Relaxed point defects in YInSe3 (Pnma)

Each is one defect in a periodic cell, named by the atoms that it adds and removes. Nearby atoms may have rearranged, and its site needn't be the most stable one. Unless it was free, the lattice is the bulk crystal's, which may come from another functional.

Y in place of one Se atom (In16Se47Y17, charge +2, atomic moments summing to 0.7 μB), relaxed in r2SCAN+rVV10:
80
Lattice="8.3241 -7.8245 0 8.3241 7.8245 0 0 0 14.6472" pbc="T T T"
Se 5.413 -2.914 0.607
Se 5.413 0.975 0.597
Se 5.422 4.875 0.611
In 9.834 -2.946 0.667
In 1.591 0.976 0.73
In 9.89 0.985 0.676
Se 13.767 0.99 0.739
In 9.847 4.923 0.679
Se 8.349 -0.972 1.704
Se 8.325 2.926 1.663
Se 8.342 -4.943 1.81
Se 8.356 6.906 1.846
Y 5.41 -4.788 2.739
Y 13.695 -1.082 2.73
Y 5.548 -0.954 2.761
Y 5.499 2.901 2.78
Se 11.362 -2.86 2.903
Se 11.352 4.784 2.903
Se 11.348 0.923 2.962
Se 3.079 0.967 2.974
Se 7.235 -2.973 4.248
Se 7.169 4.901 4.184
Y 9.806 -4.77 4.341
Se 7.155 0.968 4.299
Y 9.61 2.799 4.278
Y 9.604 -0.969 4.392
Y 1.516 -1.143 4.468
Se 8.196 -6.838 5.315
Se 4.308 -1.053 5.392
Se 12.679 -0.997 5.496
Se 4.223 2.9 5.49
Se 12.715 2.873 5.477
Se 9.508 4.543 6.406
In 5.849 -2.966 6.529
Se 9.599 -2.871 6.538
In 5.883 4.873 6.482
In 5.707 0.925 6.609
Se 9.592 0.938 6.567
In 14.009 0.943 6.695
In 2.654 -1.303 7.686
In 11.282 -4.543 7.947
Se 7.031 -1.028 7.992
In 10.767 -0.937 8.021
In 10.803 2.891 8.026
Se 6.984 2.961 8.006
Y 9.259 -6.794 8.105
Se 15.408 -0.89 8.134
Se 7.019 -4.995 8.191
Se 4.109 -3.026 8.996
Se 3.975 0.984 8.977
Se 12.538 -2.672 9.104
Se 12.358 0.982 9.064
Y 7.01 -2.907 10.223
Y 6.906 0.996 10.159
Y 7.041 4.907 10.234
Se 9.503 -4.855 10.315
Se 9.416 -0.969 10.316
Se 9.403 2.973 10.31
Se 1.092 -0.888 10.358
Y 15.004 0.959 10.46
Se 5.244 -0.963 11.584
Se 5.268 2.954 11.605
Se 5.221 -4.796 11.697
Y 2.816 1.003 11.747
Y 11.112 4.927 11.739
Y 11.153 -2.923 11.779
Se 13.565 -1.043 11.759
Y 11.063 1.004 11.799
Se 8.237 0.985 12.808
Se 8.245 -6.801 12.921
Se 8.267 -2.919 12.882
Se 8.27 4.907 12.903
In 6.715 -0.952 13.849
In 6.741 -4.866 13.946
Se 2.846 -0.968 13.945
Se 11.165 -0.949 13.95
In 6.72 2.923 13.86
Se 11.166 2.944 13.939
Se 11.176 -4.87 13.968
In 15.113 -0.955 13.992

Y in place of one Se atom (In16Se47Y17, charge +4, atomic moments summing to 0.7 μB), loosely relaxed in r2SCAN+rVV10:
80
Lattice="8.3241 -7.8245 0 8.3241 7.8245 0 0 0 14.6472" pbc="T T T"
Se 5.415 -2.897 0.6
Se 5.416 0.974 0.58
Se 5.414 4.861 0.599
In 9.827 -2.931 0.66
In 1.6 0.984 0.683
In 9.885 0.978 0.698
Se 13.761 0.99 0.724
In 9.853 4.905 0.661
Se 8.347 -0.977 1.725
Se 8.344 2.93 1.686
Se 8.334 -4.948 1.785
Se 8.348 6.916 1.792
Y 5.416 -4.785 2.71
Y 13.672 -1.085 2.701
Y 5.513 2.906 2.745
Y 5.535 -0.956 2.757
Se 11.367 -2.871 2.906
Se 3.085 0.962 2.937
Se 11.372 4.78 2.897
Se 11.346 0.928 2.985
Se 7.187 4.914 4.173
Y 9.787 -4.792 4.262
Se 7.228 -2.964 4.271
Y 1.481 -1.139 4.311
Se 7.166 0.971 4.264
Y 9.637 2.836 4.316
Y 9.62 -0.99 4.384
Se 8.285 -6.861 5.363
Se 4.22 -1.014 5.474
Se 12.671 -1.009 5.516
Se 4.192 2.88 5.529
Se 12.704 2.87 5.473
In 5.822 -2.97 6.529
Se 9.506 4.699 6.481
In 5.919 4.879 6.461
Se 9.583 -3.039 6.64
In 5.769 0.933 6.55
Se 9.557 0.936 6.562
In 13.95 0.944 6.765
In 2.734 -1.378 7.813
In 11.394 -4.414 7.973
Se 6.99 -1.011 7.981
In 10.744 -0.929 8.019
Se 6.945 2.949 7.997
In 10.771 2.878 8.01
Y 9.23 -6.82 8.086
Se 7.021 -5.013 8.191
Se 15.4 -0.876 8.159
Se 3.775 1.051 8.847
Se 4.14 -3.094 9.053
Se 12.309 0.984 9.084
Se 12.558 -2.586 9.176
Se 9.535 -4.842 10.25
Y 7.016 -2.919 10.223
Y 7.039 0.994 10.187
Y 7.041 4.9 10.248
Se 9.402 -0.986 10.314
Se 1.135 -0.921 10.311
Se 9.409 2.976 10.306
Y 14.971 0.974 10.466
Se 5.253 -0.92 11.517
Se 5.268 2.908 11.549
Se 5.222 -4.795 11.721
Y 11.157 -2.903 11.815
Se 13.571 -1.036 11.779
Y 2.826 1.003 11.775
Y 11.067 0.993 11.836
Y 11.134 4.905 11.793
Se 8.25 0.982 12.836
Se 8.254 -6.81 12.888
Se 8.252 -2.928 12.881
Se 8.264 4.905 12.895
In 6.693 -0.951 13.826
In 6.707 2.921 13.84
Se 2.866 -0.979 13.941
In 6.742 -4.877 13.953
Se 11.182 -4.861 13.955
In 15.112 -0.959 13.992
Se 11.183 -0.946 13.979
Se 11.184 2.931 13.963

In in place of one Se atom (In17Se47Y16, charge +1), loosely relaxed in r2SCAN+rVV10:
80
Lattice="8.3241 -7.8245 0 8.3241 7.8245 0 0 0 14.6472" pbc="T T T"
Se 5.443 -2.941 0.676
In 9.9 -2.929 0.671
In 1.6 0.982 0.741
Se 5.415 0.976 0.682
In 9.931 0.979 0.696
Se 5.444 4.891 0.673
In 9.904 4.889 0.684
Se 13.819 0.974 0.751
Se 8.382 -0.966 1.721
Se 8.385 2.925 1.725
Se 8.395 -4.882 1.787
Se 8.397 6.846 1.788
Y 5.532 -4.842 2.82
Y 5.512 -0.958 2.847
Y 13.845 -1.031 2.82
Y 5.511 2.917 2.842
Se 11.377 -2.879 2.937
Se 11.38 4.845 2.945
Se 3.025 0.983 3.039
Se 11.385 0.986 2.977
Se 7.177 -2.925 4.293
Se 7.178 0.971 4.329
Se 7.181 4.875 4.293
Y 9.753 -4.738 4.417
Y 1.42 -1.13 4.408
Y 9.658 -0.929 4.398
Y 9.654 2.884 4.405
Se 7.617 -6.847 4.655
Se 4.216 -0.961 5.525
Se 12.616 -0.989 5.481
Se 4.221 2.92 5.517
Se 12.613 2.942 5.482
Se 9.563 -2.765 6.53
Se 9.565 4.736 6.539
In 5.746 -2.903 6.576
In 5.735 0.977 6.642
Se 9.616 0.978 6.603
In 5.752 4.858 6.58
In 13.876 0.979 6.68
In 9.093 -6.848 7.037
Se 7.07 -4.998 8.036
In 10.872 -4.823 7.962
In 2.547 -1.05 7.972
Se 7.043 -1.006 8.017
In 10.821 -0.972 8.047
Se 15.38 -0.889 8.035
Se 7.044 2.946 8.017
In 10.82 2.924 8.044
Se 4.098 -2.963 9.018
Se 12.422 -2.912 9.015
Se 4.057 0.973 9.066
Se 12.387 0.977 9.071
Y 7.036 -2.941 10.207
Y 6.932 0.975 10.191
Y 7.033 4.888 10.207
Se 9.448 -0.98 10.34
Y 15.31 0.978 10.304
Se 9.448 2.937 10.338
Se 9.446 -4.865 10.368
Se 1.113 -1.008 10.366
Se 5.295 -1.003 11.639
Se 13.631 -1.005 11.647
Se 5.296 2.943 11.637
Se 5.306 -4.881 11.651
Y 11.16 -2.943 11.78
Y 2.812 0.975 11.761
Y 11.125 0.974 11.803
Y 11.15 4.891 11.788
Se 8.278 -6.848 12.936
Se 8.276 -2.92 12.908
Se 8.25 0.974 12.869
Se 8.273 4.869 12.907
In 6.752 -4.879 13.937
In 6.731 -0.965 13.927
Se 11.236 -0.962 13.945
In 15.074 -0.992 13.935
In 6.733 2.915 13.926
Se 11.231 2.924 13.945
Se 11.214 -4.892 13.958
Se 2.888 -0.973 13.962

In in place of one Se atom (In17Se47Y16, charge +3), loosely relaxed in r2SCAN+rVV10:
80
Lattice="8.3241 -7.8245 0 8.3241 7.8245 0 0 0 14.6472" pbc="T T T"
Se 5.442 -2.937 0.678
In 9.912 -2.913 0.666
In 1.603 0.982 0.695
Se 5.423 0.974 0.669
In 9.93 0.979 0.715
Se 13.799 0.975 0.748
Se 5.445 4.89 0.677
In 9.914 4.872 0.67
Se 8.387 -4.881 1.735
Se 8.391 -0.971 1.737
Se 8.39 2.931 1.734
Se 8.387 6.843 1.732
Y 5.55 -4.865 2.832
Y 5.501 -0.963 2.816
Y 13.858 -1.007 2.837
Y 5.491 2.92 2.816
Se 11.373 -2.9 2.948
Se 3.014 0.978 3.003
Se 11.362 0.978 3.011
Se 11.371 4.85 2.953
Y 9.697 -4.782 4.304
Se 7.18 -2.898 4.309
Y 1.371 -1.096 4.292
Se 7.168 0.974 4.292
Se 7.173 4.843 4.303
Y 9.644 -0.966 4.414
Y 9.646 2.91 4.412
Se 7.459 -6.852 4.568
Se 12.552 -1.034 5.512
Se 12.559 2.975 5.51
Se 4.128 -0.919 5.59
Se 4.122 2.854 5.598
Se 9.58 -3.013 6.626
In 5.729 -2.885 6.56
In 5.798 0.969 6.589
Se 9.579 0.975 6.602
In 5.727 4.829 6.554
Se 9.573 4.963 6.625
In 13.791 0.973 6.678
In 8.887 -6.857 7.127
Se 7.042 -5.018 8.022
Se 7.049 -1.017 7.98
In 10.803 -0.965 8.036
Se 15.358 -0.861 8.02
In 10.802 2.925 8.032
Se 7.043 2.96 7.978
In 11.075 -4.723 8.095
In 2.747 -1.145 8.083
Se 4.055 0.976 9.037
Se 4.19 -3.075 9.067
Se 12.519 -2.785 9.065
Se 12.361 0.984 9.078
Y 7.076 -2.932 10.221
Y 6.981 0.978 10.189
Y 7.074 4.893 10.217
Se 9.502 -4.873 10.307
Se 1.171 -0.976 10.298
Se 9.443 -0.987 10.328
Y 15.279 0.979 10.319
Se 9.437 2.952 10.323
Se 5.309 -0.99 11.606
Se 5.311 2.941 11.605
Se 5.324 -4.879 11.666
Se 13.649 -0.996 11.664
Y 11.187 -2.926 11.804
Y 2.85 0.978 11.803
Y 11.117 0.979 11.811
Y 11.174 4.878 11.804
Se 8.293 -6.848 12.91
Se 8.286 -2.937 12.903
Se 8.255 0.976 12.873
Se 8.284 4.89 12.894
In 6.753 -4.891 13.942
Se 2.907 -0.983 13.949
In 6.732 -0.975 13.915
Se 11.241 -0.953 13.95
In 15.078 -0.98 13.942
In 6.735 2.928 13.916
Se 11.24 2.919 13.949
Se 11.235 -4.881 13.957

In in place of one Se atom (In17Se47Y16, charge -1), loosely relaxed in r2SCAN+rVV10:
80
Lattice="8.3241 -7.8245 0 8.3241 7.8245 0 0 0 14.6472" pbc="T T T"
Se 5.441 -2.952 0.697
In 9.913 -2.927 0.682
In 1.603 0.979 0.697
Se 5.433 0.967 0.692
In 9.92 0.978 0.693
Se 13.768 0.967 0.7
Se 5.434 4.905 0.696
In 9.915 4.88 0.68
Se 8.385 -4.886 1.737
Se 8.393 -0.97 1.743
Se 8.388 2.926 1.745
Se 8.379 6.84 1.718
Y 5.499 -4.898 2.855
Y 5.477 -0.976 2.875
Y 13.825 -0.967 2.86
Y 5.472 2.931 2.865
Se 11.346 -2.904 2.965
Se 3.002 0.983 2.972
Se 11.359 0.98 2.981
Se 11.352 4.853 2.959
Se 7.146 -2.94 4.307
Y 1.296 -1.077 4.339
Se 7.136 0.968 4.349
Se 15.525 0.975 4.337
Se 7.146 4.879 4.301
Y 9.632 -4.822 4.387
Y 9.641 -0.945 4.434
Y 9.632 2.891 4.44
Se 4.182 -0.968 5.522
Se 12.573 -0.977 5.542
Se 4.191 2.925 5.509
Se 12.567 2.926 5.541
Se 9.576 -2.787 6.527
Se 9.578 4.752 6.515
In 5.718 -2.91 6.607
In 1.357 0.913 6.639
Se 9.568 0.971 6.619
In 14.04 0.98 6.615
In 5.724 4.867 6.609
In 5.651 0.977 6.671
Se 7.142 -4.945 7.986
Se 7.03 -0.995 8.031
In 10.863 -0.965 8.003
Se 15.477 -0.909 7.979
In 10.849 2.928 7.989
Se 7.04 2.954 8.021
In 10.815 -4.864 8.115
In 2.55 -1.017 8.18
Se 12.417 -2.913 9.043
Se 12.419 0.987 9.049
Se 4.099 -2.974 9.073
Se 4.222 1 9.2
Y 7.028 -2.932 10.192
Y 6.951 0.984 10.213
Y 15.352 0.986 10.212
Y 7.028 4.895 10.183
Se 9.47 -0.974 10.317
Se 9.466 2.942 10.312
Se 9.445 -4.846 10.468
Se 1.107 -1.004 10.495
Se 5.332 -4.902 11.643
Se 13.653 -0.979 11.623
Se 5.32 -1.025 11.681
Se 5.322 2.976 11.686
Y 11.167 -2.93 11.792
Y 2.852 0.982 11.78
Y 11.145 0.979 11.761
Y 11.15 4.885 11.804
Se 8.266 -6.842 12.93
Se 8.277 -2.909 12.917
Se 8.263 0.98 12.889
Se 8.269 4.852 12.913
In 6.743 -4.882 13.946
Se 11.232 -0.956 13.926
In 15.065 -0.99 13.927
Se 11.234 2.92 13.934
Se 11.234 -4.88 13.964
Se 2.912 -0.982 13.97
In 6.745 -0.977 13.959
In 6.737 2.93 13.968

In in place of one Se atom (In17Se47Y16, charge +2, atomic moments summing to 0.6 μB), loosely relaxed in r2SCAN+rVV10:
80
Lattice="8.3241 -7.8245 0 8.3241 7.8245 0 0 0 14.6472" pbc="T T T"
Se 5.439 -2.937 0.671
In 9.9 -2.921 0.664
In 1.596 0.982 0.714
Se 5.416 0.976 0.671
In 9.93 0.98 0.705
Se 5.443 4.889 0.668
In 9.903 4.881 0.672
Se 13.807 0.975 0.751
Se 8.389 -0.968 1.732
Se 8.389 2.929 1.732
Se 8.39 -4.883 1.765
Se 8.389 6.846 1.764
Y 5.527 -4.844 2.815
Y 5.506 -0.957 2.829
Y 13.837 -1.028 2.816
Y 5.501 2.915 2.828
Se 11.375 -2.885 2.935
Se 11.374 4.842 2.942
Se 3.019 0.98 3.011
Se 11.369 0.98 2.993
Se 7.173 -2.912 4.299
Y 1.401 -1.114 4.346
Se 7.171 0.973 4.317
Se 7.172 4.861 4.296
Y 9.732 -4.759 4.356
Y 9.65 -0.95 4.416
Y 9.651 2.896 4.416
Se 7.596 -6.849 4.649
Se 12.599 -1.005 5.49
Se 4.174 -0.939 5.549
Se 4.175 2.885 5.548
Se 12.599 2.953 5.49
In 5.732 -2.892 6.569
Se 9.575 -2.881 6.572
In 5.765 0.972 6.619
Se 9.602 0.976 6.606
In 5.735 4.841 6.568
Se 9.572 4.837 6.573
In 13.844 0.977 6.684
In 9.004 -6.849 7.113
Se 7.069 -5.008 8.032
In 10.959 -4.801 8.025
In 2.631 -1.076 8.024
Se 7.05 -1.012 7.995
In 10.809 -0.974 8.041
Se 15.386 -0.872 8.027
In 10.808 2.927 8.04
Se 7.048 2.954 7.995
Se 4.135 -3.005 9.035
Se 12.462 -2.864 9.031
Se 4.066 0.973 9.065
Se 12.374 0.98 9.069
Y 7.051 -2.933 10.21
Y 6.953 0.977 10.185
Y 7.047 4.888 10.209
Se 9.474 -4.866 10.348
Se 1.141 -0.995 10.342
Se 9.446 -0.982 10.333
Y 15.297 0.978 10.314
Se 9.442 2.944 10.331
Se 5.302 -0.997 11.629
Se 5.302 2.943 11.627
Se 5.312 -4.878 11.655
Se 13.637 -1.001 11.652
Y 11.173 -2.933 11.795
Y 2.831 0.975 11.79
Y 11.122 0.978 11.807
Y 11.162 4.886 11.8
Se 8.281 -6.846 12.927
Se 8.276 -2.925 12.905
Se 8.251 0.974 12.866
Se 8.274 4.877 12.9
In 6.748 -4.883 13.938
In 6.732 -0.966 13.924
Se 11.237 -0.955 13.947
In 15.073 -0.986 13.936
In 6.735 2.918 13.923
Se 11.234 2.921 13.947
Se 11.222 -4.885 13.961
Se 2.898 -0.979 13.96

In in place of one Y atom (In17Se48Y15, charge -2), relaxed in r2SCAN+rVV10:
80
Lattice="8.3241 -7.8245 0 8.3241 7.8245 0 0 0 14.6472" pbc="T T T"
In 1.605 0.979 0.615
Se 5.462 -2.959 0.706
In 9.923 -2.954 0.735
Se 5.451 0.975 0.667
In 9.933 0.98 0.684
Se 13.735 0.974 0.742
Se 5.462 4.91 0.71
In 9.931 4.919 0.737
Se 8.388 -4.918 1.789
Se 8.401 -0.976 1.758
Se 8.407 2.943 1.754
Se 8.389 6.88 1.791
Y 5.503 2.934 2.85
Y 5.514 -4.893 2.875
Y 5.506 -0.978 2.852
Y 13.839 -0.976 2.877
Se 11.352 -2.911 3.02
Se 3.034 0.978 2.961
Se 11.33 0.98 3.006
Se 11.361 4.864 3.023
Se 7.186 -2.938 4.328
Se 7.164 0.971 4.34
Se 15.49 0.97 4.344
Se 7.183 4.879 4.33
Y 9.685 -4.898 4.435
Y 1.364 -0.98 4.434
Y 9.655 -0.979 4.46
Y 9.652 2.927 4.46
Se 4.224 -0.998 5.515
Se 4.221 2.948 5.507
Se 12.52 -0.984 5.567
Se 12.53 2.934 5.562
In 5.737 -2.924 6.619
Se 9.597 -2.943 6.615
Se 1.278 0.976 6.6
In 5.667 0.978 6.644
Se 9.588 0.981 6.627
In 14.04 0.975 6.611
In 5.73 4.877 6.619
Se 9.601 4.9 6.612
Se 7.018 -4.912 7.987
Se 7.06 -0.999 8.018
In 10.887 -0.984 8.039
Se 15.341 -0.965 7.981
Se 7.064 2.945 8.016
In 10.881 2.94 8.043
In 10.848 -4.901 8.06
In 2.524 -0.967 8.067
Se 4.152 0.981 8.953
Se 4.077 -2.92 9.073
Se 12.403 -2.949 9.075
Se 12.418 0.98 9.079
Y 7.036 -2.939 10.177
Y 6.993 0.976 10.213
Y 15.32 0.976 10.185
Y 7.034 4.894 10.177
Se 9.359 -4.82 10.278
Se 9.479 -0.967 10.333
Se 9.473 2.926 10.334
Se 9.357 6.774 10.285
Se 5.304 -4.892 11.635
Se 5.401 -1.053 11.616
Se 13.628 -0.992 11.638
Se 5.401 2.992 11.619
Y 11.133 -3.005 11.797
In 2.856 0.983 11.767
Y 11.188 0.974 11.789
Y 11.134 4.949 11.796
Se 8.231 -6.855 12.915
Se 8.282 -2.959 12.914
Se 8.295 0.971 12.903
Se 8.281 4.9 12.916
In 6.724 -4.913 13.939
In 6.748 -0.992 13.909
Se 11.22 -0.967 13.925
In 15.049 -0.969 13.941
In 6.75 2.938 13.912
Se 11.221 2.919 13.921
Se 11.241 -4.795 14.043
Se 2.914 -1.067 14.035

In in place of one Y atom (In17Se48Y15, charge -1, atomic moments summing to 0.7 μB), relaxed in r2SCAN+rVV10:
80
Lattice="8.3241 -7.8245 0 8.3241 7.8245 0 0 0 14.6472" pbc="T T T"
In 9.931 -2.965 0.704
Se 5.445 -2.947 0.699
In 1.589 0.975 0.65
Se 5.465 0.973 0.681
In 9.936 0.978 0.695
Se 13.74 0.97 0.733
Se 5.442 4.89 0.699
In 9.938 4.925 0.711
Se 8.414 2.948 1.748
Se 8.39 -4.905 1.772
Se 8.411 -0.986 1.751
Se 8.386 6.862 1.777
Y 5.503 -4.892 2.872
Y 5.513 -0.978 2.855
Y 13.834 -0.984 2.872
Y 5.51 2.928 2.855
Se 11.352 -2.923 3.005
Se 3.031 0.976 2.972
Se 11.338 0.981 3.007
Se 11.355 4.876 3.01
Se 7.185 -2.941 4.325
Se 7.171 0.967 4.339
Se 15.497 0.969 4.338
Se 7.183 4.875 4.329
Y 9.674 -4.897 4.438
Y 1.354 -0.983 4.441
Y 9.658 -0.979 4.459
Y 9.654 2.928 4.462
Se 4.227 -0.989 5.542
Se 4.222 2.935 5.537
Se 12.536 -0.988 5.564
Se 12.54 2.935 5.562
In 5.747 -2.929 6.616
Se 9.593 -2.939 6.615
Se 1.279 0.978 6.611
Se 9.593 0.981 6.63
In 14.053 0.975 6.615
In 5.741 4.878 6.619
Se 9.593 4.898 6.618
In 5.7 0.976 6.651
Se 7.028 -4.897 8.001
In 10.872 -4.898 8.038
In 2.551 -0.968 8.042
Se 7.054 -0.985 8.021
In 10.887 -0.985 8.033
Se 15.354 -0.979 7.999
Se 7.056 2.932 8.019
In 10.885 2.946 8.034
Se 4.083 -2.917 9.08
Se 12.409 -2.947 9.075
Se 4.112 0.982 9.052
Se 12.412 0.983 9.073
Y 7.014 -2.935 10.191
Y 6.997 0.979 10.215
Y 15.301 0.978 10.183
Y 7.017 4.894 10.191
Se 9.386 -4.864 10.278
Se 1.066 -0.988 10.282
Se 9.477 -0.977 10.328
Se 9.474 2.943 10.329
Se 5.297 -4.891 11.64
Se 5.382 -1.021 11.638
Se 13.623 -0.99 11.64
Se 5.386 2.969 11.636
In 2.747 0.987 11.725
Y 11.15 -2.99 11.784
Y 11.168 0.975 11.787
Y 11.149 4.944 11.789
Se 8.215 -6.852 12.926
Se 8.282 -2.966 12.905
Se 8.295 0.971 12.903
Se 8.286 4.91 12.905
In 6.71 -4.899 13.943
In 6.761 -0.993 13.922
Se 11.224 -0.982 13.931
In 15.037 -0.982 13.944
In 6.764 2.939 13.925
Se 11.222 2.933 13.928
Se 11.251 -4.868 13.981
Se 2.924 -1.002 13.991
